Relaxed point defects in LiZrCuTe3 (Pnma)

Each is one defect in a periodic cell, named by the atoms that it adds and removes. Nearby atoms may have rearranged, and its site needn't be the most stable one. Unless it was free, the lattice is the bulk crystal's, which may come from another functional.

One Te vacancy (Cu12Li12Te35Zr12, charge +2), loosely relaxed in r2SCAN:
71
Lattice="11.1711 0 0 0 12.1619 0 0 0 14.2486" pbc="T T T"
Li 9.603 1.013 0.325
Li 9.565 5.101 0.306
Li 9.563 9.09 0.306
Te 0.996 1.007 1.618
Te 5.035 5.011 1.554
Te 0.962 5.077 1.632
Te 0.957 9.112 1.636
Te 5.028 9.182 1.553
Te 8.305 3.088 2.22
Te 8.298 11.117 2.231
Te 8.387 7.102 2.277
Cu 3.098 5.072 3.176
Cu 3.095 9.129 3.179
Zr 10.958 3.076 3.408
Zr 10.939 11.125 3.413
Zr 5.358 7.097 3.466
Zr 10.962 7.103 3.489
Cu 8.704 1.029 3.748
Zr 5.653 3.367 3.778
Zr 5.634 10.819 3.781
Cu 8.591 5.043 3.895
Cu 8.587 9.154 3.902
Cu 1.675 1.021 4.12
Te 2.991 3.076 4.824
Te 2.835 7.1 4.773
Te 2.978 11.119 4.833
Te 6.548 1.009 5.265
Te 10.582 1.013 5.444
Te 10.61 5.028 5.443
Te 10.607 9.162 5.449
Te 6.561 5.234 5.542
Te 6.555 8.954 5.546
Li 4.042 1.007 6.719
Li 3.754 5.034 6.852
Li 3.756 9.142 6.851
Li 7.251 2.994 7.7
Li 7.25 11.183 7.71
Li 7.276 7.093 7.878
Te 0.605 3.033 8.706
Te 0.596 7.093 8.706
Te 0.606 11.15 8.708
Te 4.677 3.037 8.778
Te 4.662 7.096 8.785
Te 4.677 11.148 8.785
Te 8.393 1.004 9.414
Te 8.402 5.03 9.419
Te 8.403 9.138 9.423
Cu 2.543 3.021 10.331
Cu 2.53 7.082 10.339
Cu 2.542 11.144 10.335
Zr 0.23 1.011 10.694
Zr 5.78 1.01 10.658
Zr 0.228 5.059 10.683
Zr 5.786 5.061 10.653
Zr 0.228 9.123 10.685
Zr 5.788 9.12 10.66
Cu 8.106 3.021 11.028
Cu 8.105 7.083 10.981
Cu 8.105 11.152 11.028
Te 2.811 1.004 11.944
Te 2.818 5.054 11.929
Te 2.818 9.112 11.931
Te 10.258 3.042 12.548
Te 10.248 7.093 12.523
Te 10.257 11.146 12.548
Te 6.165 3.043 12.639
Te 6.188 7.086 12.628
Te 6.166 11.141 12.642
Li 1.649 3.068 13.73
Li 1.637 7.091 13.717
Li 1.651 11.107 13.729

One Te vacancy (Cu12Li12Te35Zr12, charge +1, atomic moments summing to 0.6 μB), loosely relaxed in r2SCAN:
71
Lattice="11.1711 0 0 0 12.1619 0 0 0 14.2486" pbc="T T T"
Li 9.595 1.014 0.385
Li 9.553 5.098 0.351
Li 9.551 9.092 0.351
Te 4.988 5.066 1.533
Te 4.977 9.132 1.531
Te 0.999 1.008 1.621
Te 0.954 5.079 1.628
Te 0.949 9.109 1.629
Te 8.311 3.104 2.225
Te 8.305 11.096 2.233
Te 8.405 7.101 2.294
Cu 3.074 5.08 3.186
Cu 3.065 9.114 3.188
Zr 10.966 3.082 3.415
Zr 10.952 11.119 3.422
Zr 10.994 7.104 3.507
Zr 5.417 7.098 3.556
Cu 8.706 1.024 3.735
Zr 5.63 3.464 3.751
Zr 5.62 10.727 3.755
Cu 8.586 5.05 3.918
Cu 8.586 9.145 3.922
Cu 1.671 1.022 4.13
Te 2.971 3.086 4.832
Te 2.814 7.099 4.808
Te 2.962 11.11 4.836
Te 6.496 1.014 5.168
Te 10.568 1.015 5.445
Te 10.611 5.024 5.455
Te 10.611 9.162 5.462
Te 6.591 5.227 5.605
Te 6.588 8.966 5.607
Li 4.056 1.002 6.665
Li 3.798 5.06 6.785
Li 3.802 9.117 6.779
Li 7.225 2.963 7.58
Li 7.224 11.217 7.592
Li 7.274 7.094 7.844
Te 0.606 3.035 8.712
Te 0.595 7.094 8.717
Te 0.607 11.149 8.714
Te 4.678 3.038 8.777
Te 4.663 7.095 8.802
Te 4.677 11.146 8.781
Te 8.387 1.004 9.397
Te 8.403 5.018 9.412
Te 8.403 9.147 9.419
Cu 2.547 3.022 10.33
Cu 2.53 7.082 10.348
Cu 2.546 11.143 10.334
Zr 5.788 1.01 10.645
Zr 0.232 1.011 10.701
Zr 0.226 5.059 10.696
Zr 5.802 5.058 10.65
Zr 0.226 9.124 10.699
Zr 5.803 9.123 10.654
Cu 8.114 3.013 11.027
Cu 8.118 7.081 10.97
Cu 8.113 11.159 11.029
Te 2.81 1.004 11.946
Te 2.816 5.051 11.936
Te 2.815 9.115 11.938
Te 10.248 7.094 12.54
Te 6.169 3.035 12.636
Te 10.256 3.037 12.559
Te 6.201 7.087 12.622
Te 6.168 11.145 12.639
Te 10.256 11.153 12.559
Li 1.652 3.072 13.746
Li 1.649 7.09 13.738
Li 1.655 11.105 13.747

One Cu vacancy (Cu11Li12Te36Zr12, charge -1), loosely relaxed in r2SCAN:
71
Lattice="11.1711 0 0 0 12.1619 0 0 0 14.2486" pbc="T T T"
Li 9.646 1.016 0.536
Li 9.577 5.059 0.483
Li 9.582 9.131 0.483
Te 5.053 5.078 1.627
Te 5.057 9.119 1.634
Te 0.992 1.012 1.707
Te 4.912 1.013 1.707
Te 0.965 5.072 1.666
Te 0.972 9.109 1.665
Te 8.415 3.046 2.283
Te 8.421 7.099 2.296
Te 8.422 11.155 2.281
Cu 3.1 5.057 3.236
Cu 3.103 9.141 3.24
Zr 11.028 3.013 3.507
Zr 11.004 7.093 3.538
Zr 11.037 11.179 3.505
Zr 5.386 3.018 3.591
Zr 5.408 7.093 3.602
Zr 5.393 11.173 3.591
Cu 8.685 1.02 3.885
Cu 8.679 5.066 3.899
Cu 8.684 9.136 3.895
Te 2.824 3.028 4.818
Te 2.82 7.1 4.821
Te 2.832 11.178 4.812
Te 6.56 1.009 5.448
Te 10.629 1.015 5.495
Te 6.539 5.064 5.46
Te 10.644 5.051 5.489
Te 6.546 9.115 5.457
Te 10.646 9.137 5.486
Li 3.968 1.015 6.578
Li 3.911 4.985 6.576
Li 3.918 9.209 6.569
Li 7.172 3.038 7.531
Li 7.164 7.094 7.525
Li 7.171 11.142 7.53
Te 0.552 3.042 8.754
Te 4.631 3.036 8.79
Te 0.554 7.096 8.757
Te 4.631 7.097 8.787
Te 0.549 11.151 8.754
Te 4.63 11.156 8.79
Te 8.344 1.004 9.412
Te 8.343 5.058 9.407
Te 8.342 9.114 9.408
Cu 2.51 3.033 10.352
Cu 2.516 7.087 10.355
Cu 2.508 11.142 10.35
Zr 5.756 5.07 10.638
Zr 5.755 9.123 10.64
Zr 0.182 1.015 10.729
Zr 5.765 1.015 10.651
Zr 0.185 5.067 10.728
Zr 0.184 9.124 10.727
Cu 8.081 3.035 11.021
Cu 8.081 7.087 11.014
Cu 8.081 11.14 11.023
Te 2.759 1.007 11.963
Te 2.758 5.057 11.968
Te 2.757 9.12 11.965
Te 6.124 3.04 12.623
Te 10.217 3.045 12.573
Te 6.13 7.093 12.62
Te 10.211 7.097 12.573
Te 6.124 11.145 12.625
Te 10.218 11.152 12.574
Li 1.589 7.092 13.83
Li 1.587 2.997 13.88
Li 1.587 11.189 13.883

One Zr vacancy (Cu12Li12Te36Zr11, charge -4), loosely relaxed in r2SCAN:
71
Lattice="11.1711 0 0 0 12.1619 0 0 0 14.2486" pbc="T T T"
Li 9.707 1.02 0.062
Li 9.598 5.238 0.216
Li 9.62 8.976 0.207
Te 5.031 1.022 1.635
Te 5.014 5.073 1.639
Te 5.015 9.126 1.643
Te 0.919 1.014 1.695
Te 0.914 5.074 1.712
Te 0.919 9.105 1.712
Te 8.387 3.035 2.315
Te 8.391 7.104 2.3
Te 8.384 11.174 2.314
Cu 3.058 1.027 3.21
Cu 3.049 5.087 3.231
Cu 3.052 9.121 3.239
Zr 10.946 3.038 3.533
Zr 10.965 7.093 3.55
Zr 10.947 11.153 3.528
Zr 5.403 3.035 3.617
Zr 5.387 7.091 3.624
Zr 5.408 11.155 3.614
Cu 8.626 1.024 3.942
Cu 8.632 5.068 3.914
Cu 8.639 9.144 3.914
Te 2.823 3.049 4.841
Te 2.828 11.165 4.838
Te 2.816 7.102 4.872
Te 6.492 1.015 5.492
Te 10.603 1.016 5.522
Te 6.498 5.068 5.475
Te 10.59 5.059 5.524
Te 6.508 9.12 5.473
Te 10.599 9.132 5.523
Li 3.932 1.017 6.813
Li 3.958 5.046 6.814
Li 3.962 9.142 6.787
Li 7.169 7.113 7.721
Li 7.2 2.932 7.822
Li 7.228 11.254 7.816
Te 0.685 3.069 8.708
Te 0.693 11.122 8.724
Te 4.639 3.038 8.79
Te 0.499 7.089 8.825
Te 4.608 7.113 8.787
Te 4.665 11.15 8.782
Te 8.321 5.059 9.359
Te 8.345 9.132 9.384
Te 8.384 1.01 9.473
Cu 2.526 3.003 10.436
Cu 2.465 7.088 10.39
Cu 2.57 11.142 10.417
Zr 5.739 5.047 10.644
Zr 5.755 1.008 10.705
Zr 0.214 4.877 10.652
Zr 5.761 9.149 10.654
Zr 0.227 9.305 10.655
Cu 8.139 3.065 11.013
Cu 8.054 7.091 10.958
Cu 8.14 11.137 11.033
Te 3.056 0.996 11.969
Te 2.808 5.071 11.975
Te 2.818 9.089 11.989
Te 10.24 7.094 12.447
Te 6.193 3.092 12.614
Te 6.155 7.094 12.609
Te 6.195 11.102 12.632
Te 10.132 3.204 12.702
Te 10.154 11.003 12.697
Li 1.574 2.835 13.303
Li 1.597 11.321 13.343
Li 1.558 7.076 13.654

One Zr vacancy (Cu12Li12Te36Zr11, charge -3, atomic moments summing to 0.7 μB), loosely relaxed in r2SCAN:
71
Lattice="11.1711 0 0 0 12.1619 0 0 0 14.2486" pbc="T T T"
Li 9.701 1.035 0.098
Li 9.584 5.195 0.281
Li 9.6 9.03 0.271
Te 5.021 1.018 1.633
Te 5.01 5.072 1.642
Te 5.007 9.122 1.646
Te 0.921 1.012 1.692
Te 0.916 5.072 1.714
Te 0.92 9.106 1.712
Te 8.38 3.03 2.306
Te 8.383 7.105 2.295
Te 8.376 11.176 2.309
Cu 3.055 1.022 3.219
Cu 3.048 5.082 3.239
Cu 3.05 9.119 3.247
Zr 10.942 3.042 3.531
Zr 10.958 7.094 3.545
Zr 10.941 11.155 3.526
Zr 5.395 3.035 3.614
Zr 5.383 7.09 3.623
Zr 5.399 11.151 3.613
Cu 8.625 1.025 3.938
Cu 8.63 5.065 3.901
Cu 8.634 9.144 3.905
Te 2.815 3.045 4.845
Te 2.818 11.162 4.845
Te 2.811 7.1 4.872
Te 6.492 1.013 5.487
Te 10.599 1.015 5.519
Te 6.505 5.067 5.473
Te 10.581 5.062 5.519
Te 6.511 9.116 5.472
Te 10.592 9.126 5.515
Li 3.965 9.128 6.738
Li 3.936 1.013 6.768
Li 3.967 5.04 6.764
Li 7.184 7.11 7.665
Li 7.213 2.941 7.752
Li 7.243 11.249 7.754
Te 4.645 3.039 8.792
Te 0.642 3.073 8.755
Te 0.558 7.113 8.779
Te 4.629 7.095 8.793
Te 0.647 11.122 8.752
Te 4.68 11.124 8.775
Te 8.398 1.02 9.45
Te 8.343 5.072 9.383
Te 8.365 9.12 9.396
Cu 2.507 3.045 10.427
Cu 2.482 7.094 10.387
Cu 2.539 11.112 10.386
Zr 5.757 5.058 10.648
Zr 5.783 1.001 10.682
Zr 0.183 4.94 10.681
Zr 5.776 9.14 10.652
Zr 0.184 9.268 10.696
Cu 8.141 3.059 11.018
Cu 8.083 7.096 10.992
Cu 8.166 11.149 11.024
Te 3.042 0.992 11.888
Te 2.798 5.083 11.986
Te 2.815 9.099 11.988
Te 10.256 7.103 12.492
Te 6.182 3.068 12.613
Te 6.16 7.082 12.622
Te 6.208 11.097 12.622
Te 10.133 3.219 12.689
Te 10.167 11.017 12.694
Li 1.567 2.806 13.327
Li 1.605 11.328 13.399
Li 1.572 7.078 13.747

One interstitial Te atom (Cu12Li12Te37Zr12, charge -2), relaxed in r2SCAN:
73
Lattice="11.1711 0 0 0 12.1619 0 0 0 14.2486" pbc="T T T"
Li 9.564 1.04 0.481
Li 9.601 5.066 0.53
Li 9.527 9.081 0.455
Te 3.79 11.131 0.639
Te 5.09 8.559 1.577
Te 0.912 1.059 1.722
Te 5.17 1.534 1.683
Te 0.865 9.038 1.713
Te 0.962 5.076 1.765
Te 4.952 5.077 1.831
Te 8.327 11.144 2.202
Te 8.42 3.098 2.354
Te 8.38 7.059 2.374
Zr 5.271 11.133 3.091
Cu 3.159 1.213 3.235
Cu 3.104 8.94 3.176
Cu 2.999 5.088 3.444
Zr 10.945 11.154 3.499
Zr 10.96 3.055 3.598
Zr 10.926 7.088 3.623
Cu 8.649 0.987 3.858
Zr 5.368 3.217 3.896
Zr 5.352 7.087 3.891
Cu 8.604 9.156 3.885
Cu 8.58 5.061 4.026
Te 2.779 11.154 4.595
Te 2.73 3.042 5.036
Te 2.701 7.135 5.036
Te 6.459 0.883 5.332
Te 6.44 9.308 5.386
Te 10.551 0.962 5.525
Te 10.522 9.175 5.533
Te 10.55 5.051 5.605
Te 6.572 5.124 5.723
Li 3.953 0.892 6.597
Li 3.903 9.248 6.611
Li 3.902 5.096 6.73
Li 7.135 2.842 7.414
Li 7.153 7.268 7.495
Li 7.187 11.21 7.52
Te 0.568 3.04 8.735
Te 0.575 7.073 8.734
Te 4.662 3.024 8.787
Te 4.656 7.105 8.798
Te 0.647 11.142 8.779
Te 4.638 11.146 8.805
Te 8.384 1.048 9.343
Te 8.391 9.079 9.337
Te 8.385 5.05 9.376
Cu 2.533 3.035 10.321
Cu 2.525 7.062 10.333
Cu 2.558 11.137 10.448
Zr 5.809 1.012 10.644
Zr 5.827 5.061 10.606
Zr 5.82 9.122 10.636
Zr 0.245 1.028 10.74
Zr 0.211 5.057 10.727
Zr 0.243 9.087 10.739
Cu 8.062 11.143 10.836
Cu 8.161 3.041 11
Cu 8.172 7.077 10.977
Te 2.808 1.058 11.974
Te 2.792 5.048 11.961
Te 2.803 9.049 11.97
Te 10.148 11.145 12.497
Te 6.21 3.046 12.608
Te 10.253 3.037 12.605
Te 6.225 7.069 12.589
Te 10.25 7.081 12.604
Te 6.236 11.141 12.603
Li 1.43 11.115 13.714
Li 1.635 3.027 13.892
Li 1.634 7.091 13.866

One interstitial Te atom (Cu12Li12Te37Zr12, charge -1, atomic moments summing to 0.6 μB), loosely relaxed in r2SCAN:
73
Lattice="11.1711 0 0 0 12.1619 0 0 0 14.2486" pbc="T T T"
Li 9.511 9.081 0.447
Li 9.538 1.046 0.472
Li 9.583 5.064 0.505
Te 3.86 11.139 0.729
Te 5.023 8.543 1.556
Te 0.89 1.066 1.72
Te 5.118 1.523 1.664
Te 0.857 9.066 1.711
Te 0.95 5.074 1.755
Te 4.97 5.064 1.825
Te 8.315 11.144 2.208
Te 8.4 3.093 2.355
Te 8.375 7.057 2.369
Cu 3.116 1.195 3.235
Cu 3.072 8.957 3.192
Zr 5.284 11.122 3.163
Cu 2.998 5.09 3.417
Zr 10.929 11.15 3.51
Zr 10.939 3.054 3.599
Zr 10.928 7.086 3.608
Cu 8.629 0.986 3.863
Zr 5.337 3.201 3.907
Zr 5.352 7.078 3.882
Cu 8.598 9.154 3.882
Cu 8.582 5.066 4.019
Te 2.772 11.155 4.625
Te 2.71 3.049 5.024
Te 2.714 7.128 5.022
Te 6.446 0.883 5.341
Te 6.447 9.286 5.396
Te 10.531 0.972 5.53
Te 10.519 9.167 5.532
Te 10.548 5.064 5.601
Te 6.563 5.111 5.705
Li 3.935 0.896 6.617
Li 3.906 9.25 6.629
Li 3.899 5.084 6.762
Li 7.148 2.842 7.427
Li 7.167 7.254 7.502
Li 7.2 11.199 7.527
Te 0.594 3.045 8.739
Te 0.591 7.077 8.74
Te 4.669 3.03 8.788
Te 4.664 7.106 8.798
Te 0.642 11.146 8.753
Te 4.651 11.15 8.805
Te 8.4 1.049 9.34
Te 8.402 9.08 9.332
Te 8.397 5.049 9.373
Cu 2.55 3.039 10.335
Cu 2.54 7.064 10.342
Cu 2.556 11.135 10.416
Zr 5.828 1.015 10.632
Zr 5.841 5.062 10.603
Zr 5.835 9.12 10.629
Zr 0.243 1.018 10.724
Zr 0.222 5.059 10.733
Zr 0.241 9.106 10.723
Cu 8.112 11.144 10.841
Cu 8.164 3.042 10.995
Cu 8.17 7.077 10.972
Te 2.803 1.044 11.96
Te 2.799 5.054 11.972
Te 2.8 9.066 11.96
Te 10.177 11.146 12.512
Te 6.211 3.048 12.602
Te 10.257 3.034 12.592
Te 6.225 7.075 12.588
Te 10.253 7.092 12.586
Te 6.274 11.145 12.586
Li 1.468 11.129 13.733
Li 1.635 3.029 13.876
Li 1.63 7.094 13.859

One interstitial Li atom (Cu12Li13Te36Zr12, charge +1), loosely relaxed in r2SCAN:
73
Lattice="11.1711 0 0 0 12.1619 0 0 0 14.2486" pbc="T T T"
Li 9.564 1.013 0.374
Li 9.578 5.069 0.402
Li 9.564 9.13 0.378
Te 0.983 0.981 1.645
Te 5.076 5.069 1.634
Te 0.985 9.149 1.648
Li 3.149 11.148 1.586
Te 5.095 1.005 1.652
Te 0.976 5.064 1.664
Te 5.1 9.133 1.655
Te 8.432 3.044 2.291
Te 8.436 7.104 2.289
Te 8.428 11.154 2.302
Cu 3.106 5.076 3.21
Cu 3.125 1.066 3.262
Cu 3.131 9.082 3.268
Zr 11.019 3.047 3.52
Zr 11.021 7.089 3.518
Zr 10.988 11.15 3.545
Zr 5.449 3.072 3.622
Zr 5.448 7.062 3.625
Zr 5.523 11.15 3.693
Cu 8.687 1.022 3.904
Cu 8.672 5.076 3.895
Cu 8.688 9.128 3.904
Te 2.855 3.068 4.84
Te 2.856 7.083 4.845
Te 2.868 11.158 4.825
Te 6.579 1.039 5.484
Te 10.652 1.016 5.494
Te 6.562 5.063 5.473
Te 10.637 5.067 5.485
Te 6.58 9.089 5.484
Te 10.653 9.114 5.492
Li 4.01 1.03 6.729
Li 4.003 5.065 6.747
Li 4.01 9.108 6.727
Li 7.193 3.047 7.622
Li 7.194 7.088 7.622
Li 7.182 11.147 7.6
Te 0.536 3.042 8.745
Te 0.539 7.091 8.745
Te 0.532 11.152 8.746
Te 4.616 3.052 8.798
Te 4.618 7.09 8.798
Te 4.61 11.153 8.782
Te 8.331 1.018 9.401
Te 8.345 5.061 9.426
Te 8.33 9.102 9.402
Cu 2.482 3.037 10.348
Cu 2.485 7.084 10.348
Cu 2.482 11.142 10.344
Zr 5.739 1.019 10.641
Zr 5.737 9.12 10.643
Zr 0.148 1.02 10.701
Zr 0.167 5.067 10.717
Zr 5.758 5.07 10.663
Zr 0.148 9.116 10.7
Cu 8.072 3.031 11.023
Cu 8.072 7.094 11.024
Cu 7.998 11.145 10.954
Te 2.738 1.01 11.949
Te 2.738 9.114 11.949
Te 2.759 5.061 11.953
Te 10.098 11.15 12.522
Te 6.118 3.032 12.622
Te 10.209 3.042 12.572
Te 6.121 7.1 12.625
Te 10.208 7.096 12.572
Te 6.095 11.152 12.61
Li 1.404 11.151 13.48
Li 1.608 3.061 13.754
Li 1.607 7.07 13.758

One interstitial Cu atom (Cu13Li12Te36Zr12, charge +1), relaxed in r2SCAN:
73
Lattice="11.1711 0 0 0 12.1619 0 0 0 14.2486" pbc="T T T"
Li 9.528 1.073 0.347
Li 9.528 9.071 0.35
Li 9.516 5.071 0.394
Cu 6.153 11.159 0.873
Te 0.876 1.023 1.649
Te 4.879 1.093 1.575
Te 4.946 5.075 1.613
Te 4.887 9.057 1.575
Te 0.892 5.068 1.668
Te 0.877 9.111 1.651
Te 8.32 3.044 2.265
Te 8.319 7.109 2.263
Te 8.374 11.159 2.255
Cu 2.968 0.993 3.232
Cu 3.006 5.08 3.239
Cu 2.973 9.158 3.231
Zr 10.9 3.049 3.505
Zr 10.897 7.092 3.504
Zr 10.972 11.153 3.525
Zr 5.346 3.07 3.615
Zr 5.346 7.072 3.618
Zr 5.301 11.152 3.611
Cu 8.579 1.02 3.875
Cu 8.581 5.079 3.867
Cu 8.577 9.138 3.872
Te 2.759 3.038 4.828
Te 2.761 7.121 4.833
Te 2.718 11.157 4.848
Te 6.455 0.995 5.429
Te 6.455 9.141 5.431
Te 10.523 1.021 5.495
Te 6.478 5.068 5.453
Te 10.528 5.068 5.49
Te 10.521 9.116 5.492
Li 3.909 1.016 6.723
Li 3.9 5.07 6.668
Li 3.91 9.128 6.722
Li 7.226 3.027 7.583
Li 7.226 7.098 7.584
Li 7.204 11.143 7.564
Te 0.596 3.035 8.721
Te 0.597 7.101 8.721
Te 0.586 11.149 8.72
Te 4.652 3.068 8.774
Te 4.654 7.072 8.773
Te 4.657 11.151 8.805
Te 8.367 0.999 9.401
Te 8.376 5.056 9.399
Te 8.366 9.114 9.403
Cu 2.537 3.025 10.347
Cu 2.538 7.086 10.346
Cu 2.521 11.136 10.348
Zr 5.774 1.076 10.611
Zr 5.772 9.06 10.612
Zr 0.216 1.011 10.707
Zr 0.226 5.067 10.698
Zr 5.799 5.068 10.652
Zr 0.214 9.122 10.707
Cu 8.112 3.029 11.004
Cu 8.11 7.084 11.005
Cu 8.133 11.138 11.015
Te 2.79 1.005 11.954
Te 2.805 5.058 11.95
Te 2.788 9.112 11.954
Te 10.241 3.052 12.548
Te 6.178 3.04 12.639
Te 6.176 7.088 12.639
Te 10.238 7.088 12.55
Te 6.14 11.144 12.572
Te 10.24 11.151 12.568
Li 1.619 3.05 13.789
Li 1.617 7.08 13.788
Li 1.619 11.144 13.813

One interstitial Zr atom (Cu12Li12Te36Zr13, charge +4), loosely relaxed in r2SCAN:
73
Lattice="11.1711 0 0 0 12.1619 0 0 0 14.2486" pbc="T T T"
Li 9.367 1.121 0.094
Li 9.449 9.056 0.12
Li 9.528 5.071 0.326
Te 0.878 0.956 1.574
Te 5.041 5.075 1.612
Te 0.914 9.142 1.607
Te 5.019 1.032 1.66
Te 0.978 5.057 1.676
Te 5.02 9.109 1.659
Zr 3.059 11.157 1.849
Te 8.425 11.134 2.236
Te 8.427 3.009 2.311
Te 8.41 7.114 2.303
Cu 2.963 1.344 3.216
Cu 3.097 5.081 3.23
Cu 3.03 8.858 3.296
Zr 11.007 3.095 3.542
Zr 10.981 7.019 3.533
Zr 5.485 3.152 3.648
Zr 10.958 11.127 3.599
Zr 5.485 6.992 3.656
Zr 5.957 11.133 3.707
Cu 8.623 0.945 3.929
Cu 8.585 5.063 3.903
Cu 8.609 9.166 3.934
Te 2.901 11.181 4.643
Te 2.876 3.128 4.934
Te 2.865 7.02 4.949
Te 10.642 1.013 5.493
Te 6.542 1.061 5.509
Te 6.536 5.071 5.524
Te 10.553 5.05 5.515
Te 6.55 9.067 5.535
Te 10.628 9.087 5.497
Li 3.895 1.094 6.952
Li 3.962 5.075 6.952
Li 3.876 9.03 6.95
Li 7.208 11.149 7.747
Li 7.238 3.051 7.755
Li 7.238 7.065 7.78
Te 0.534 3.04 8.681
Te 0.539 7.121 8.687
Te 0.536 11.153 8.709
Te 4.65 3.058 8.835
Te 4.646 7.087 8.842
Te 4.605 11.149 8.783
Te 8.349 1.017 9.436
Te 8.343 9.104 9.435
Te 8.377 5.051 9.47
Cu 2.463 3.039 10.304
Cu 2.463 7.1 10.317
Cu 2.468 11.143 10.342
Zr 0.138 1.031 10.663
Zr 5.732 1.019 10.676
Zr 0.18 5.076 10.66
Zr 5.778 5.068 10.717
Zr 0.132 9.118 10.674
Zr 5.727 9.116 10.682
Cu 8.064 7.095 11.043
Cu 7.972 11.142 10.979
Cu 8.068 3.023 11.055
Te 2.765 1.034 11.917
Te 2.801 5.065 11.884
Te 2.757 9.105 11.934
Te 10.242 3.077 12.549
Te 10.231 7.075 12.548
Te 10.097 11.162 12.515
Te 6.133 3.019 12.68
Te 6.136 7.109 12.681
Te 6.077 11.148 12.654
Li 1.444 11.167 13.188
Li 1.658 3.131 13.608
Li 1.648 6.994 13.613

One interstitial Zr atom (Cu12Li12Te36Zr13, charge +3, atomic moments summing to 0.7 μB), loosely relaxed in r2SCAN:
73
Lattice="11.1711 0 0 0 12.1619 0 0 0 14.2486" pbc="T T T"
Li 9.408 1.069 0.187
Li 9.475 9.093 0.215
Li 9.55 5.071 0.366
Te 0.902 0.966 1.605
Te 5.027 1.088 1.611
Te 5.071 5.065 1.641
Te 5.027 9.047 1.617
Te 0.934 9.137 1.627
Te 0.979 5.061 1.686
Zr 3.122 11.154 1.828
Te 8.429 3.029 2.303
Te 8.413 7.101 2.308
Te 8.381 11.142 2.256
Cu 3.022 1.312 3.237
Cu 3.107 5.074 3.233
Cu 3.091 8.882 3.317
Zr 11.003 3.085 3.547
Zr 10.983 7.029 3.548
Zr 5.702 11.14 3.625
Zr 10.917 11.134 3.578
Zr 5.484 3.121 3.677
Zr 5.485 7.002 3.681
Cu 8.627 0.982 3.914
Cu 8.601 5.063 3.915
Cu 8.624 9.15 3.919
Te 2.825 11.174 4.666
Te 2.858 3.118 4.933
Te 2.847 7.02 4.942
Te 6.544 1.034 5.498
Te 10.623 1.016 5.497
Te 6.544 5.063 5.534
Te 10.566 5.051 5.524
Te 6.545 9.086 5.506
Te 10.621 9.092 5.499
Li 3.987 1.091 6.865
Li 3.99 5.079 6.909
Li 3.975 9.042 6.851
Li 7.22 3.023 7.7
Li 7.222 7.108 7.712
Li 7.202 11.145 7.668
Te 0.533 3.04 8.711
Te 0.536 7.109 8.712
Te 0.538 11.153 8.725
Te 4.636 3.058 8.833
Te 4.635 7.094 8.836
Te 4.604 11.152 8.783
Te 8.343 1.016 9.425
Te 8.363 5.062 9.444
Te 8.345 9.111 9.428
Cu 2.468 3.032 10.325
Cu 2.469 7.092 10.329
Cu 2.476 11.143 10.349
Zr 0.137 1.028 10.681
Zr 5.735 1.022 10.661
Zr 0.167 5.074 10.688
Zr 5.775 5.074 10.696
Zr 0.137 9.117 10.684
Zr 5.735 9.122 10.665
Cu 8.071 3.032 11.037
Cu 8.073 7.096 11.036
Cu 7.979 11.146 10.978
Te 2.754 1.023 11.942
Te 2.783 5.062 11.908
Te 2.754 9.107 11.945
Te 10.094 11.156 12.519
Te 10.224 3.061 12.564
Te 10.223 7.088 12.565
Te 6.076 11.151 12.641
Te 6.128 3.029 12.656
Te 6.134 7.11 12.658
Li 1.426 11.155 13.239
Li 1.636 3.124 13.65
Li 1.637 7.01 13.656

Te in place of one Li atom (Cu12Li11Te37Zr12, charge +1), loosely relaxed in r2SCAN:
72
Lattice="11.1711 0 0 0 12.1619 0 0 0 14.2486" pbc="T T T"
Te 8.755 1.045 0.353
Li 9.623 5.081 0.414
Li 9.617 9.136 0.415
Te 5.001 0.999 1.608
Te 5.045 5.042 1.613
Te 5.039 9.121 1.618
Te 0.96 0.985 1.664
Te 0.997 5.032 1.653
Te 0.993 9.12 1.653
Te 8.452 7.099 2.2
Te 8.477 3.062 2.379
Te 8.491 11.118 2.367
Cu 3.011 1.002 3.211
Cu 3.09 5.047 3.226
Cu 3.084 9.116 3.232
Zr 11.082 7.083 3.503
Zr 0.088 2.976 3.611
Zr 5.41 3.006 3.587
Zr 5.43 7.075 3.579
Zr 5.409 11.147 3.59
Zr 0.07 11.173 3.617
Cu 8.779 1.007 3.969
Cu 8.627 5.34 4.008
Cu 8.662 8.888 3.995
Te 2.846 7.08 4.829
Te 2.849 3.027 4.857
Te 2.853 11.143 4.858
Te 6.564 0.997 5.444
Te 6.529 5.026 5.449
Te 6.54 9.128 5.441
Te 10.622 5.055 5.49
Te 10.637 9.085 5.515
Te 10.693 0.994 5.591
Li 3.984 9.093 6.736
Li 4.042 1.009 6.77
Li 3.972 5.092 6.753
Li 7.186 3.027 7.596
Li 7.204 7.11 7.564
Li 7.191 11.156 7.596
Te 0.532 3.061 8.741
Te 0.563 7.11 8.713
Te 0.55 11.163 8.742
Te 4.605 3.068 8.772
Te 4.626 7.109 8.764
Te 4.609 11.145 8.772
Te 8.347 1.018 9.41
Te 8.349 5.087 9.399
Te 8.353 9.112 9.4
Cu 2.477 3.05 10.346
Cu 2.508 7.108 10.327
Cu 2.489 11.156 10.358
Zr 5.738 1.025 10.615
Zr 5.751 5.093 10.634
Zr 5.759 9.125 10.632
Zr 0.17 1.033 10.714
Zr 0.152 5.11 10.687
Zr 0.175 9.134 10.694
Cu 8.071 3.069 10.988
Cu 8.081 7.1 11.025
Cu 8.057 11.135 10.985
Te 2.755 1.028 11.947
Te 2.734 5.082 11.936
Te 2.749 9.125 11.947
Te 10.181 3.043 12.586
Te 6.105 3.052 12.591
Te 6.124 7.105 12.622
Te 10.214 7.115 12.568
Te 6.1 11.16 12.594
Te 10.182 11.167 12.565
Li 1.597 3.02 13.799
Li 1.623 7.082 13.788
Li 1.594 11.169 13.778
